Relaxed structures: P63/m Nb3Te4(10-10) on Fm-3m Cu(110)

2 cells of Nb3Te4(10-10) on 9 of Cu(110), with [0001] along [1-10]; the film is strained by +3.8% and −0.4% in the plane and −2.0% along its normal. The learned potential PET-MAD placed the film on the substrate, for up to three pairs of terminations. DFT then relaxed up to 6 Å on each side of the interface, with the rest of the substrate held and the rest of the film rigid, and the same atoms of each slab alone.

The interface (90 Cu, 24 Nb and 32 Te atoms), relaxed in r2SCAN+rVV10:
146
Lattice="7.5718 0 0 0 10.7081 0 0 0 43.2" pbc="T T F"
Cu 1.266 1.783 7.05
Cu 3.789 1.783 7.05
Cu 6.313 1.783 7.05
Cu 1.266 5.352 7.05
Cu 3.789 5.352 7.05
Cu 6.313 5.352 7.05
Cu 1.266 8.921 7.05
Cu 3.789 8.921 7.05
Cu 6.313 8.921 7.05
Cu 0.004 3.568 8.185
Cu 2.528 3.568 8.185
Cu 5.052 3.568 8.185
Cu 0.004 7.137 8.185
Cu 2.528 7.137 8.185
Cu 5.052 7.137 8.185
Cu 0.004 10.706 8.185
Cu 2.528 10.706 8.185
Cu 5.052 10.706 8.185
Cu 1.267 1.785 9.483
Cu 3.791 1.785 9.483
Cu 6.315 1.785 9.483
Cu 1.267 5.354 9.483
Cu 3.791 5.354 9.483
Cu 6.315 5.354 9.483
Cu 1.267 8.924 9.483
Cu 3.791 8.924 9.483
Cu 6.315 8.924 9.483
Cu 0.001 0 10.718
Cu 2.525 0 10.718
Cu 5.049 0 10.718
Cu 0.001 3.569 10.718
Cu 2.525 3.569 10.718
Cu 5.049 3.569 10.718
Cu 0.001 7.139 10.718
Cu 2.525 7.139 10.718
Cu 5.049 7.139 10.718
Cu 1.262 1.785 11.956
Cu 3.786 1.785 11.956
Cu 6.31 1.785 11.956
Cu 1.262 5.354 11.956
Cu 3.786 5.354 11.956
Cu 6.31 5.354 11.956
Cu 1.262 8.924 11.956
Cu 3.786 8.924 11.956
Cu 6.31 8.924 11.956
Cu 7.569 0.001 13.233
Cu 7.57 3.55 13.209
Cu 2.522 3.557 13.218
Cu 5.046 3.557 13.218
Cu 2.521 7.152 13.236
Cu 5.047 7.151 13.238
Cu 7.57 7.157 13.187
Cu 2.526 10.703 13.232
Cu 5.041 10.703 13.232
Cu 1.267 5.339 14.425
Cu 6.297 5.339 14.427
Cu 3.782 1.741 14.483
Cu 1.266 1.758 14.483
Cu 6.295 1.756 14.483
Cu 3.783 5.358 14.483
Cu 3.782 8.945 14.498
Cu 1.266 8.961 14.498
Cu 6.297 8.961 14.498
Cu 7.567 7.147 15.591
Cu 2.554 3.514 15.705
Cu 5.008 3.512 15.707
Cu 7.562 3.521 15.677
Cu 2.506 7.164 15.742
Cu 5.053 7.165 15.748
Cu 2.505 0.015 15.798
Cu 5.053 0.013 15.797
Cu 7.567 0.022 15.781
Cu 1.297 5.235 16.837
Cu 6.252 5.238 16.842
Cu 1.262 1.871 17.046
Cu 3.778 5.365 16.974
Cu 3.777 8.936 17.023
Cu 3.782 1.769 17.086
Cu 6.297 1.862 17.051
Cu 1.238 8.935 17.11
Cu 6.318 8.934 17.1
Cu 7.56 6.888 17.873
Cu 0.002 0.174 18.22
Cu 2.535 3.595 18.213
Cu 5.02 3.593 18.211
Cu 7.561 3.672 18.242
Cu 2.385 7.057 18.229
Cu 5.083 0.042 18.328
Cu 2.484 0.064 18.32
Cu 5.156 7.066 18.253
Nb 3.74 8.727 19.632
Nb 7.501 8.632 19.651
Te 3.741 5.626 19.94
Te 7.524 5.788 20.145
Te 1.816 10.237 20.953
Te 5.638 10.232 20.98
Nb 1.985 7.381 21.367
Nb 5.487 7.376 21.375
Te 1.865 4.857 23.008
Te 5.604 4.855 23.009
Te 7.521 8.129 23.44
Te 3.732 1.635 23.515
Te 7.519 1.662 23.519
Te 3.731 8.174 23.525
Nb 1.819 10.362 24.019
Nb 5.647 10.363 24.021
Nb 3.734 4.311 24.981
Nb 7.52 4.311 24.981
Nb 1.84 6.627 25.133
Nb 5.626 6.627 25.133
Nb 3.734 0.614 26.103
Nb 7.52 0.614 26.103
Te 1.84 2.787 26.569
Te 5.625 2.787 26.569
Te 1.84 9.317 26.588
Te 5.626 9.317 26.588
Te 3.733 6.086 27.127
Te 7.519 6.086 27.127
Nb 3.735 3.456 28.665
Nb 7.521 3.456 28.665
Te 3.732 0.701 29.072
Te 7.518 0.701 29.072
Te 1.841 4.88 30.162
Te 5.627 4.88 30.162
Nb 1.84 2.127 30.57
Nb 5.626 2.127 30.57
Te 1.842 10.335 32.216
Te 5.628 10.335 32.216
Te 3.735 7.127 32.471
Te 7.521 7.127 32.471
Te 3.735 2.916 32.659
Te 7.521 2.916 32.659
Nb 1.841 5.101 33.08
Nb 5.627 5.101 33.08
Nb 3.732 9.696 34.171
Nb 7.518 9.696 34.171
Nb 1.843 1.462 34.276
Nb 5.628 1.462 34.276
Nb 3.732 6.228 35.025
Nb 7.518 6.228 35.025
Te 1.841 4.272 35.767
Te 5.627 4.272 35.767
Te 1.844 8.238 35.897
Te 5.63 8.238 35.897
Te 3.734 0.839 36.21
Te 7.52 0.839 36.21

The strained slab of P63/m Nb3Te4(10-10) alone (24 Nb and 32 Te atoms), relaxed in r2SCAN+rVV10:
56
Lattice="7.5718 0 0 0 10.7081 0 0 0 30.24" pbc="T T F"
Nb 3.734 8.628 6.84
Nb 7.52 8.628 6.84
Te 3.734 5.962 6.883
Te 7.52 5.962 6.883
Te 1.841 10.214 8.085
Te 5.627 10.214 8.085
Nb 1.841 7.39 8.473
Nb 5.627 7.39 8.473
Te 1.841 4.84 10.101
Te 5.627 4.84 10.101
Te 3.734 1.613 10.637
Te 7.519 1.613 10.637
Te 3.734 8.122 10.633
Te 7.519 8.122 10.633
Nb 1.841 10.32 11.125
Nb 5.627 10.32 11.125
Nb 3.734 4.282 12.096
Nb 7.52 4.282 12.096
Nb 1.84 6.598 12.248
Nb 5.626 6.598 12.248
Nb 3.734 0.585 13.218
Nb 7.52 0.585 13.218
Te 1.84 2.758 13.685
Te 5.626 2.758 13.685
Te 1.84 9.288 13.704
Te 5.626 9.288 13.704
Te 3.733 6.057 14.243
Te 7.519 6.057 14.243
Nb 3.735 3.426 15.78
Nb 7.521 3.426 15.78
Te 3.732 0.671 16.188
Te 7.518 0.671 16.188
Te 1.841 4.85 17.277
Te 5.627 4.85 17.277
Nb 1.84 2.097 17.686
Nb 5.626 2.097 17.686
Te 1.842 10.305 19.331
Te 5.628 10.305 19.331
Te 3.735 7.097 19.586
Te 7.521 7.097 19.586
Te 3.735 2.886 19.775
Te 7.521 2.886 19.775
Nb 1.841 5.071 20.195
Nb 5.627 5.071 20.195
Nb 3.732 9.667 21.287
Nb 7.518 9.667 21.287
Nb 1.843 1.433 21.391
Nb 5.629 1.433 21.391
Nb 3.733 6.199 22.14
Nb 7.519 6.199 22.14
Te 1.841 4.242 22.882
Te 5.627 4.242 22.882
Te 1.844 8.209 23.013
Te 5.63 8.209 23.013
Te 3.735 0.81 23.326
Te 7.52 0.81 23.326

The interface (90 Cu, 24 Nb and 32 Te atoms), relaxed in r2SCAN+rVV10:
146
Lattice="7.5718 0 0 0 10.7081 0 0 0 43.2" pbc="T T F"
Cu 1.266 1.783 6.999
Cu 3.789 1.783 6.999
Cu 6.313 1.783 6.999
Cu 1.266 5.352 6.999
Cu 3.789 5.352 6.999
Cu 6.313 5.352 6.999
Cu 1.266 8.921 6.999
Cu 3.789 8.921 6.999
Cu 6.313 8.921 6.999
Cu 0.004 3.568 8.135
Cu 2.528 3.568 8.135
Cu 5.052 3.568 8.135
Cu 0.004 7.137 8.135
Cu 2.528 7.137 8.135
Cu 5.052 7.137 8.135
Cu 0.004 10.706 8.135
Cu 2.528 10.706 8.135
Cu 5.052 10.706 8.135
Cu 1.267 1.785 9.432
Cu 3.791 1.785 9.432
Cu 6.315 1.785 9.432
Cu 1.267 5.354 9.432
Cu 3.791 5.354 9.432
Cu 6.315 5.354 9.432
Cu 1.267 8.924 9.432
Cu 3.791 8.924 9.432
Cu 6.315 8.924 9.432
Cu 0.001 0 10.667
Cu 2.525 0 10.667
Cu 5.049 0 10.667
Cu 0.001 3.569 10.667
Cu 2.525 3.569 10.667
Cu 5.049 3.569 10.667
Cu 0.001 7.139 10.667
Cu 2.525 7.139 10.667
Cu 5.049 7.139 10.667
Cu 1.262 1.785 11.905
Cu 3.786 1.785 11.905
Cu 6.31 1.785 11.905
Cu 1.262 5.354 11.905
Cu 3.786 5.354 11.905
Cu 6.31 5.354 11.905
Cu 1.262 8.924 11.905
Cu 3.786 8.924 11.905
Cu 6.31 8.924 11.905
Cu 0 0 13.179
Cu 5.048 0.001 13.178
Cu 0.005 3.563 13.176
Cu 2.522 3.569 13.172
Cu 5.043 3.562 13.175
Cu 2.524 7.144 13.183
Cu 5.05 7.147 13.168
Cu 7.57 7.147 13.174
Cu 2.523 10.705 13.175
Cu 1.263 1.79 14.422
Cu 3.782 1.788 14.423
Cu 6.31 1.776 14.424
Cu 1.264 5.348 14.42
Cu 3.781 5.348 14.415
Cu 6.311 5.352 14.391
Cu 1.26 8.927 14.435
Cu 3.788 8.93 14.43
Cu 6.309 8.935 14.424
Cu 0.012 0.015 15.699
Cu 2.52 0.02 15.678
Cu 5.037 0.016 15.701
Cu 2.525 3.561 15.692
Cu 5.062 3.565 15.676
Cu 7.553 3.565 15.683
Cu 0.006 7.129 15.671
Cu 2.521 7.133 15.699
Cu 5.041 7.129 15.652
Cu 1.27 5.296 16.933
Cu 3.773 5.303 16.927
Cu 6.308 5.337 16.88
Cu 3.779 8.931 16.948
Cu 6.307 8.93 16.905
Cu 3.803 1.844 16.953
Cu 6.309 1.795 16.951
Cu 1.251 1.854 16.951
Cu 1.254 8.928 16.968
Cu 2.521 0.061 18.068
Cu 2.512 7.095 18.13
Cu 5.046 7.078 18.066
Cu 7.54 7.062 18.105
Cu 5.049 0.034 18.183
Cu 7.559 0.049 18.172
Cu 0.01 3.581 18.214
Cu 5.062 3.591 18.184
Cu 2.542 3.546 18.343
Te 0.709 8.825 19.89
Te 4.54 8.801 19.928
Te 6.397 5.291 20.097
Te 6.398 1.477 20.203
Te 2.614 1.318 20.275
Te 2.599 5.599 20.295
Nb 0.916 3.493 20.877
Nb 4.289 3.5 20.861
Nb 2.601 8.318 21.864
Nb 6.428 8.337 21.908
Nb 0.681 10.658 22.007
Nb 4.553 10.653 22.011
Nb 6.416 4.54 22.852
Nb 2.612 4.555 22.928
Te 0.717 2.545 23.445
Te 4.525 2.554 23.428
Te 0.719 6.745 23.376
Te 4.522 6.752 23.363
Te 2.618 10.081 23.963
Te 6.403 10.085 24.017
Nb 2.622 7.469 25.462
Nb 6.408 7.469 25.462
Te 2.619 4.715 25.869
Te 6.405 4.715 25.869
Te 0.728 8.893 26.959
Te 4.513 8.893 26.959
Nb 0.727 6.14 27.368
Nb 4.513 6.14 27.368
Te 0.729 3.506 28.91
Te 4.515 3.506 28.91
Te 2.622 0.274 29.451
Te 6.408 0.274 29.451
Te 2.621 6.808 29.461
Te 6.407 6.808 29.461
Nb 0.728 8.975 29.938
Nb 4.514 8.975 29.938
Nb 2.621 2.971 30.903
Nb 6.407 2.971 30.903
Nb 0.727 5.287 31.055
Nb 4.513 5.287 31.055
Nb 2.618 9.957 32.024
Nb 6.404 9.957 32.024
Te 0.728 1.436 32.489
Te 4.514 1.436 32.489
Te 0.726 7.956 32.527
Te 4.512 7.956 32.527
Te 2.618 4.735 33.042
Te 6.404 4.735 33.042
Nb 2.621 2.137 34.606
Nb 6.407 2.137 34.606
Te 2.621 9.994 35.07
Te 6.407 9.994 35.07
Nb 0.729 0.956 36.237
Nb 4.515 0.956 36.237
Te 0.724 3.617 36.184
Te 4.51 3.617 36.184

The strained slab of P63/m Nb3Te4(10-10) alone (24 Nb and 32 Te atoms), relaxed in r2SCAN+rVV10:
56
Lattice="7.5718 0 0 0 10.7081 0 0 0 30.24" pbc="T T F"
Te 0.741 8.806 6.971
Te 4.536 8.805 6.952
Te 6.421 1.428 7.165
Te 2.634 1.339 7.335
Te 2.635 5.324 7.386
Te 6.42 5.35 7.41
Nb 0.74 3.376 8.119
Nb 4.527 3.376 8.121
Nb 2.657 7.986 8.87
Nb 6.414 8.089 8.906
Nb 0.494 10.7 8.972
Nb 4.771 10.685 8.97
Nb 2.644 4.436 10.061
Nb 6.425 4.469 10.083
Te 0.757 6.661 10.489
Te 4.525 6.652 10.498
Te 0.722 2.45 10.687
Te 4.563 2.446 10.686
Te 2.641 9.953 10.765
Te 6.425 9.897 10.995
Nb 2.641 7.495 12.57
Nb 6.427 7.495 12.57
Te 2.638 4.74 12.977
Te 6.424 4.74 12.977
Te 0.747 8.919 14.067
Te 4.532 8.919 14.067
Nb 0.746 6.166 14.476
Nb 4.532 6.166 14.476
Te 0.748 3.532 16.018
Te 4.534 3.532 16.018
Te 2.641 0.299 16.559
Te 6.427 0.299 16.559
Te 2.64 6.833 16.569
Te 6.426 6.833 16.569
Nb 0.747 9.001 17.046
Nb 4.533 9.001 17.046
Nb 2.64 2.997 18.011
Nb 6.426 2.997 18.011
Nb 0.746 5.312 18.163
Nb 4.532 5.312 18.163
Nb 2.638 9.983 19.132
Nb 6.423 9.983 19.132
Te 0.747 1.461 19.597
Te 4.533 1.461 19.597
Te 0.745 7.981 19.635
Te 4.531 7.981 19.635
Te 2.638 4.761 20.15
Te 6.423 4.761 20.15
Nb 2.64 2.163 21.714
Nb 6.426 2.163 21.714
Te 2.64 10.019 22.178
Te 6.426 10.019 22.178
Nb 0.749 0.982 23.345
Nb 4.534 0.982 23.345
Te 0.743 3.643 23.292
Te 4.529 3.643 23.292
